Relaxed structures from a DFT study of B6O (R-3m)

They can include metastable forms and reference structures, such as a clean host or a free molecule. Learned potentials proposed many of the starting structures, and made any amorphous part.

A crystal (B6O), relaxed in rev-vdW-DF2:
{"group": "R-3m", "cell": {"a": 5.381, "c": 12.277}, "sites": [["B", "18h", 0.0169, 0.5085, 0.307], ["B", "18h", 0.1104, 0.2209, 0.8873], ["O", "6c", 0, 0, 0.3787]]}
